Relaxed crystal structures

BaGa5Si3 (P4/nmm), relaxed in r2SCAN:
{"group": "P4/nmm", "origin": 2, "cell": {"a": 6.36, "c": 9.992}, "sites": [["Ba", "2c", 0.25, 0.25, -0.0008], ["Ga", "2c", 0.25, 0.25, 0.3877], ["Ga", "8j", -0.0007, -0.0007, 0.7379], ["Si", "2c", 0.25, 0.25, 0.6255], ["Si", "4f", 0.75, 0.25, 0.1207]]}

BaGa5Si3 (P4mm), relaxed in r2SCAN:
{"group": "P4mm", "cell": {"a": 4.487, "c": 9.998}, "sites": [["Ba", "1a", 0, 0, 0], ["Ga", "1b", 0.5, 0.5, 0.1255], ["Ga", "2c", 0.5, 0, 0.2682], ["Si", "1a", 0, 0, 0.3873], ["Si", "1a", 0, 0, 0.6196], ["Ga", "2c", 0.5, 0, 0.7347], ["Si", "1b", 0.5, 0.5, 0.8722]]}

BaGa5Si3 (Pmm2), relaxed in r2SCAN:
{"group": "Pmm2", "cell": {"a": 6.309, "b": 9.695, "c": 6.381}, "sites": [["Ba", "1a", 0, 0, 0], ["Ba", "1c", 0.5, 0, 0.4947], ["Ga", "2g", 0, 0.1367, 0.4882], ["Si", "2h", 0.5, 0.1312, -0.0256], ["Ga", "4i", 0.2787, 0.2642, 0.2512], ["Ga", "4i", 0.2032, 0.2831, 0.8145], ["Si", "2f", 0.1877, 0.5, 0.3198], ["Si", "2f", 0.3148, 0.5, 0.6663]]}

BaGa5Si3 (P21/m), no spin, relaxed in r2SCAN:
{"group": "P2_1/m", "cell": {"a": 6.57, "b": 6.369, "c": 37.673, "beta": 89.97}, "sites": [["Ga", "4f", 0.2492, -0.0003, 0], ["Ba", "2e", 0.4997, 0.25, 0.0711], ["Ba", "2e", -0.0003, 0.75, 0.0714], ["Ga", "2e", 0.0005, 0.25, 0.0369], ["Ga", "2e", 0.5002, 0.75, 0.0364], ["Ga", "2e", 0, 0.25, 0.1061], ["Ga", "2e", 0.4998, 0.75, 0.1052], ["Ga", "4f", 0.2532, -0.0022, 0.1424], ["Ga", "4f", 0.7455, -0.0015, 0.1423], ["Ba", "2e", -0.0022, 0.25, 0.2101], ["Ba", "2e", 0.4989, 0.75, 0.2153], ["Ga", "2e", 0.5, 0.25, 0.1798], ["Ga", "2e", -0.0016, 0.75, 0.179], ["Ga", "2e", 0.4996, 0.25, 0.2495], ["Ga", "2e", -0.0066, 0.75, 0.2487], ["Ga", "4f", 0.2126, 0.0316, 0.2842], ["Ga", "4f", 0.7941, 0.0388, 0.2854], ["Ga", "4f", 0.3326, 0.0043, 0.3449], ["Si", "4f", 0.6912, 0.9354, 0.3443], ["Si", "4f", 0.8325, 0.0647, 0.397], ["Si", "4f", 0.1638, 0.937, 0.3999], ["Si", "4f", 0.3333, 0.0639, 0.4501], ["Si", "4f", 0.6669, 0.9362, 0.4479], ["Si", "4f", 0.8326, 0.0637, 0.499]]}

BaGa5Si3 (Pbcm), relaxed in r2SCAN:
{"group": "Pbcm", "cell": {"a": 37.462, "b": 6.612, "c": 6.201}, "sites": [["Ba", "4d", 0.0721, 0, 0.25], ["Ba", "4d", 0.217, 0.4992, 0.25], ["Ga", "4c", 0, 0.25, 0], ["Ga", "4c", 0.1444, 0.25, 0], ["Ga", "4c", 0.2878, 0.25, 0], ["Ga", "4c", 0.7116, 0.25, 0], ["Ga", "4c", 0.8557, 0.25, 0], ["Ga", "4d", 0.0372, 0.4999, 0.25], ["Ga", "4d", 0.1071, 0.4998, 0.25], ["Ga", "4d", 0.1815, 0.9993, 0.25], ["Ga", "4d", 0.251, 0.9993, 0.25], ["Ga", "4d", 0.3266, 0.5097, 0.25], ["Si", "8e", 0.3698, 0.0782, 0.0524], ["Si", "8e", 0.4228, 0.5828, 0.0608], ["Si", "8e", 0.4743, 0.083, 0.0618]]}

BaGa5Si3 (P-1), relaxed in r2SCAN:
{"group": "P-1", "cell": {"a": 6.61, "b": 6.323, "c": 37.674, "alpha": 85.59, "beta": 89.78, "gamma": 88.57}, "sites": [["Ba", "2i", 0.2502, 0.1147, 0.0366], ["Ga", "2i", -0.0026, 0.612, 0.0351], ["Ga", "2i", 0.5019, 0.6192, 0.0372], ["Ga", "2i", 0.7569, 0.9308, 0.0549], ["Ga", "2i", 0.7421, 0.3013, 0.0183], ["Ba", "2i", 0.7501, 0.3514, 0.1093], ["Ga", "2i", 0.0006, 0.8508, 0.1106], ["Ga", "2i", 0.4978, 0.8432, 0.1085], ["Ga", "2i", 0.2586, 0.1633, 0.128], ["Ga", "2i", 0.2421, 0.5336, 0.0907], ["Ba", "2i", 0.2504, 0.5791, 0.1812], ["Ga", "2i", -0.011, 0.0749, 0.1799], ["Ga", "2i", 0.5132, 0.0873, 0.1831], ["Ga", "2i", 0.7599, 0.3915, 0.2028], ["Ga", "2i", 0.7413, 0.762, 0.1648], ["Ba", "2i", 0.7643, 0.819, 0.2562], ["Ga", "2i", 0.0191, 0.3182, 0.2571], ["Ga", "2i", 0.493, 0.3082, 0.2546], ["Ga", "2i", 0.2691, 0.6378, 0.2663], ["Ga", "2i", 0.2388, 1.0022, 0.233], ["Ga", "2i", 0.0769, 0.0851, 0.3156], ["Ga", "2i", 0.4548, 0.103, 0.3144], ["Ga", "2i", 0.1091, 0.474, 0.324], ["Ga", "2i", 0.4245, 0.7077, 0.3236], ["Si", "2i", 0.5888, 0.1338, 0.3726], ["Si", "2i", 0.5824, 0.5023, 0.3739], ["Si", "2i", 0.9157, 0.6159, 0.3731], ["Si", "2i", 0.9156, 0.9873, 0.3715], ["Si", "2i", 0.0838, 0.096, 0.4224], ["Si", "2i", 0.0849, 0.4684, 0.4239], ["Si", "2i", 0.4148, 0.6026, 0.4245], ["Si", "2i", 0.4193, 0.9757, 0.4228], ["Si", "2i", 0.5823, 0.0752, 0.4743], ["Si", "2i", 0.5843, 0.4485, 0.4747], ["Si", "2i", 0.9157, 0.5747, 0.4746], ["Si", "2i", 0.9185, 0.9487, 0.4742]]}

BaGa5Si3 (P1), relaxed in r2SCAN:
{"group": "P1", "cell": {"a": 6.537, "b": 6.403, "c": 37.038, "alpha": 87.45, "beta": 87.49, "gamma": 89.92}, "sites": [["Ga", "1a", 0.25, 0, 0], ["Ga", "1a", 0.7008, 0.0349, -0.0021], ["Ga", "1a", 0.1926, 0.5336, -0.0007], ["Ga", "1a", 0.7396, 0.5116, -0.0016], ["Ba", "1a", 0.4536, 0.2522, 0.0724], ["Ba", "1a", 0.9538, 0.753, 0.0729], ["Ga", "1a", 0.9661, 0.2488, 0.0367], ["Ga", "1a", 0.4769, 0.7478, 0.0378], ["Ga", "1a", 0.9462, 0.2429, 0.1081], ["Ga", "1a", 0.4456, 0.7421, 0.1086], ["Ga", "1a", 0.1864, 0.9835, 0.1451], ["Ga", "1a", 0.6863, 0.984, 0.1451], ["Ga", "1a", 0.1863, 0.483, 0.1451], ["Ga", "1a", 0.6866, 0.4823, 0.1451], ["Ba", "1a", 0.9184, 0.2147, 0.2175], ["Ba", "1a", 0.4182, 0.7146, 0.2175], ["Ga", "1a", 0.4274, 0.2239, 0.1821], ["Ga", "1a", 0.9267, 0.7239, 0.182], ["Ga", "1a", 0.4098, 0.2053, 0.2524], ["Ga", "1a", 0.9101, 0.7054, 0.2523], ["Ga", "1a", 0.1501, 0.9462, 0.2896], ["Ga", "1a", 0.6511, 0.9458, 0.2897], ["Ga", "1a", 0.1503, 0.4454, 0.2897], ["Ga", "1a", 0.6508, 0.4459, 0.2896], ["Ba", "1a", 0.3827, 0.1772, 0.3621], ["Ba", "1a", 0.8826, 0.6772, 0.3623], ["Ga", "1a", 0.8912, 0.1861, 0.3272], ["Ga", "1a", 0.3912, 0.6862, 0.3268], ["Ga", "1a", 0.8735, 0.1679, 0.3976], ["Ga", "1a", 0.3738, 0.6681, 0.3968], ["Ga", "1a", 0.118, 0.9069, 0.4345], ["Ga", "1a", 0.6113, 0.9066, 0.4346], ["Ga", "1a", 0.1174, 0.4104, 0.4346], ["Ga", "1a", 0.6119, 0.4106, 0.4346], ["Ba", "1a", 0.8465, 0.1409, 0.504], ["Ba", "1a", 0.3477, 0.6399, 0.5083], ["Ga", "1a", 0.3549, 0.149, 0.4726], ["Ga", "1a", 0.8562, 0.6491, 0.4721], ["Ga", "1a", 0.3322, 0.1308, 0.5438], ["Ga", "1a", 0.8288, 0.6309, 0.5431], ["Ga", "1a", 0.0485, 0.8877, 0.5786], ["Ga", "1a", 0.0497, 0.3569, 0.5785], ["Ga", "1a", 0.6256, 0.9152, 0.5802], ["Ga", "1a", 0.6268, 0.3266, 0.5804], ["Si", "1a", 0.149, 0.9211, 0.64], ["Si", "1a", 0.1492, 0.291, 0.6399], ["Si", "1a", 0.4826, 0.4222, 0.6387], ["Si", "1a", 0.4827, 0.7904, 0.6385], ["Si", "1a", 0.6335, 0.9081, 0.6902], ["Si", "1a", 0.6335, 0.278, 0.6904], ["Si", "1a", 0.9664, 0.4081, 0.6908], ["Si", "1a", 0.9665, 0.7778, 0.6909], ["Si", "1a", 0.1201, 0.8938, 0.7426], ["Si", "1a", 0.1204, 0.2653, 0.7425], ["Si", "1a", 0.4553, 0.3938, 0.7424], ["Si", "1a", 0.4553, 0.7655, 0.742], ["Si", "1a", 0.6075, 0.8808, 0.7939], ["Si", "1a", 0.6071, 0.252, 0.7945], ["Si", "1a", 0.942, 0.3808, 0.7944], ["Si", "1a", 0.9422, 0.7521, 0.7946], ["Si", "1a", 0.0955, 0.8685, 0.8465], ["Si", "1a", 0.0953, 0.2383, 0.8462], ["Si", "1a", 0.4288, 0.3675, 0.8466], ["Si", "1a", 0.428, 0.7375, 0.8455], ["Si", "1a", 0.5859, 0.8577, 0.8958], ["Si", "1a", 0.5798, 0.2252, 0.8985], ["Si", "1a", 0.9138, 0.3573, 0.8971], ["Si", "1a", 0.919, 0.7256, 0.8982], ["Ga", "1a", 0.4805, 0.7168, 0.9554], ["Ga", "1a", 0.0385, 0.2184, 0.9543], ["Ga", "1a", 0.4618, 0.2989, 0.96], ["Ga", "1a", -0.028, 0.8051, 0.9606]]}

BaGa5Si3 (C2/m), relaxed in r2SCAN:
{"group": "C2/m", "cell": {"a": 6.56, "b": 11.15, "c": 42.829, "beta": 90.88}, "sites": [["Ba", "4i", 0.216, 0, 0.7425], ["Ba", "4i", 0.2375, 0, 0.8884], ["Ba", "4i", 0.254, 0, 0.037], ["Ba", "4i", 0.2711, 0, 0.1853], ["Ga", "4g", 0, 0.2501, 0], ["Ga", "4i", 0.4232, 0, 0.3182], ["Ga", "8j", 0.0081, 0.2499, 0.074], ["Ga", "8j", 0.0165, 0.2504, 0.1478], ["Ga", "8j", 0.0271, 0.2509, 0.2242], ["Ga", "8j", 0.0393, 0.2475, 0.2956], ["Ga", "8j", 0.2004, 0.1175, 0.6735], ["Ga", "8j", 0.2151, 0.3842, 0.74], ["Ga", "8j", 0.2273, 0.1257, 0.8141], ["Ga", "8j", 0.2373, 0.3788, 0.8891], ["Ga", "8j", 0.246, 0.1215, 0.9629], ["Si", "4i", 0.0027, 0, 0.5275], ["Si", "4i", 0.3321, 0, 0.3758], ["Si", "4i", 0.3402, 0, 0.5449], ["Si", "4i", 0.3475, 0, 0.5992], ["Si", "8j", 0.0032, 0.3296, 0.5275], ["Si", "8j", 0.1602, 0.1637, 0.3969], ["Si", "8j", 0.1662, 0.1646, 0.4522], ["Si", "8j", 0.1789, 0.1638, 0.6194]]}

BaGa5Si3 (P21/m), relaxed in r2SCAN:
{"group": "P2_1/m", "cell": {"a": 6.49, "b": 6.371, "c": 37.903, "beta": 90}, "sites": [["Ba", "2e", 0.2484, 0.25, 0.2544], ["Ba", "2e", 0.2495, 0.25, 0.7415], ["Ba", "2e", 0.7499, 0.25, 0.3945], ["Ba", "2e", 0.7501, 0.25, 0.6006], ["Ga", "2e", 0.2493, 0.25, 0.6367], ["Ga", "2e", 0.25, 0.25, 0.4338], ["Ga", "2e", 0.2501, 0.25, 0.567], ["Ga", "2e", 0.2505, 0.25, 0.3643], ["Ga", "2e", 0.7447, 0.25, 0.7806], ["Ga", "2e", 0.7485, 0.25, 0.2902], ["Ga", "2e", 0.7504, 0.25, 0.7113], ["Ga", "2e", 0.7598, 0.25, 0.2207], ["Ga", "4f", 0.0061, 0, 0.3266], ["Ga", "4f", 0.0347, 0.5327, 0.5314], ["Ga", "4f", 0.0488, 0.0438, 0.816], ["Ga", "4f", 0.4662, 0.5322, 0.5314], ["Ga", "4f", 0.4727, 0.0116, 0.8141], ["Ga", "4f", 0.4935, 0.501, 0.3266], ["Si", "4f", 0.0795, 0.0655, 0.1271], ["Si", "4f", 0.0814, 0.0641, 0.0255], ["Si", "4f", 0.082, 0.0648, 0.9236], ["Si", "4f", 0.4152, 0.5646, 0.1259], ["Si", "4f", 0.417, 0.565, 0.924], ["Si", "4f", 0.4182, 0.5642, 0.0254]]}

BaGa5Si3 (Pm), relaxed in r2SCAN:
{"group": "Pm", "cell": {"a": 6.497, "b": 6.373, "c": 37.874, "beta": 90}, "sites": [["Si", "2c", 0.0795, 0.1845, 0.1271], ["Si", "2c", 0.4147, 0.3145, 0.1257], ["Si", "2c", 0.918, 0.3149, 0.0763], ["Si", "2c", 0.5833, 0.1849, 0.0759], ["Si", "2c", 0.0817, 0.1859, 0.0254], ["Si", "2c", 0.4183, 0.3142, 0.0252], ["Si", "2c", 0.9187, 0.3141, 0.9744], ["Si", "2c", 0.5821, 0.1858, 0.9744], ["Si", "2c", 0.0823, 0.1852, 0.9235], ["Si", "2c", 0.4171, 0.315, 0.9238], ["Si", "2c", 0.9206, 0.3155, 0.8727], ["Si", "2c", 0.5853, 0.1854, 0.8739], ["Ga", "2c", 0.9525, 0.2932, 0.1842], ["Ga", "2c", 0.5335, 0.269, 0.1856], ["Ba", "1a", 0.2481, 0, 0.2511], ["Ba", "1b", 0.7503, 0.5, 0.2596], ["Ga", "1a", 0.7567, 0, 0.2209], ["Ga", "1b", 0.2544, 0.5, 0.2198], ["Ga", "1a", 0.7489, 0, 0.2909], ["Ga", "1b", 0.25, 0.5, 0.2898], ["Ga", "2c", 0.0355, 0.2166, 0.3258], ["Ga", "2c", 0.4622, 0.2159, 0.3259], ["Ga", "2c", 0.5342, 0.2821, 0.3886], ["Ga", "2c", 0.9676, 0.2814, 0.3887], ["Ga", "1a", 0.7503, 0, 0.4243], ["Ga", "1b", 0.2505, 0.5, 0.4238], ["Ba", "1a", 0.2504, 0, 0.4584], ["Ba", "1b", 0.7505, 0.5, 0.4629], ["Ga", "1a", 0.7502, 0, 0.4939], ["Ga", "1b", 0.2503, 0.5, 0.4936], ["Ga", "2c", 0.0032, 0.2476, 0.5309], ["Ga", "2c", 0.4975, 0.2477, 0.5309], ["Ga", "1a", 0.2504, 0, 0.5682], ["Ga", "1b", 0.7504, 0.5, 0.5672], ["Ba", "1a", 0.7505, 0, 0.6018], ["Ba", "1b", 0.2505, 0.5, 0.602], ["Ga", "1a", 0.2501, 0, 0.6367], ["Ga", "1b", 0.7501, 0.5, 0.6357], ["Ga", "2c", 0.9976, 0.2522, 0.673], ["Ga", "2c", 0.5038, 0.2513, 0.673], ["Ga", "1a", 0.7509, 0, 0.7104], ["Ga", "1b", 0.2517, 0.5, 0.7097], ["Ba", "1a", 0.2498, 0, 0.7411], ["Ba", "1b", 0.7519, 0.5, 0.7451], ["Ga", "1a", 0.7462, 0, 0.78], ["Ga", "1b", 0.2413, 0.5, 0.7791], ["Ga", "2c", 0.0487, 0.2064, 0.8157], ["Ga", "2c", 0.4717, 0.2356, 0.8139]]}

BaGa5Si3 (Cm), relaxed in r2SCAN:
{"group": "Cm", "cell": {"a": 11.232, "b": 4.168, "c": 16.597, "beta": 101.5}, "sites": [["Ba", "2a", 0, 0, 0], ["Ba", "2a", 0.3161, 0, 0.5996], ["Ga", "2a", 0.0582, 0, 0.6797], ["Ga", "2a", 0.0606, 0, 0.2451], ["Ga", "2a", 0.2495, 0, 0.3521], ["Ga", "2a", 0.4256, 0, 0.8383], ["Ga", "2a", 0.484, 0, 0.321], ["Ga", "2a", 0.5101, 0, 0.1583], ["Ga", "2a", 0.5868, 0, 0.4709], ["Ga", "2a", 0.7248, 0, 0.1265], ["Ga", "2a", 0.8034, 0, 0.4393], ["Ga", "2a", 0.8273, 0, 0.2761], ["Si", "2a", 0.013, 0, 0.524], ["Si", "2a", 0.2615, 0, 0.9249], ["Si", "2a", 0.2992, 0, 0.0738], ["Si", "2a", 0.6551, 0, 0.8732], ["Si", "2a", 0.6691, 0, 0.7319], ["Si", "2a", 0.8893, 0, 0.7612]]}

BaGa2Si4 (Cmc21), no spin, relaxed in r2SCAN:
{"group": "Cmc2_1", "cell": {"a": 4.122, "b": 11.082, "c": 13.108}, "sites": [["Ba", "4a", 0, 0.7134, 0.25], ["Ga", "4a", 0, 0.4361, 0.3479], ["Si", "4a", 0, 0.032, 0.4125], ["Si", "4a", 0, 0.2447, 0.4499], ["Ga", "4a", 0, 0.7579, 0.5467], ["Si", "4a", 0, 0.9783, 0.5885], ["Si", "4a", 0, 0.5696, 0.6548]]}
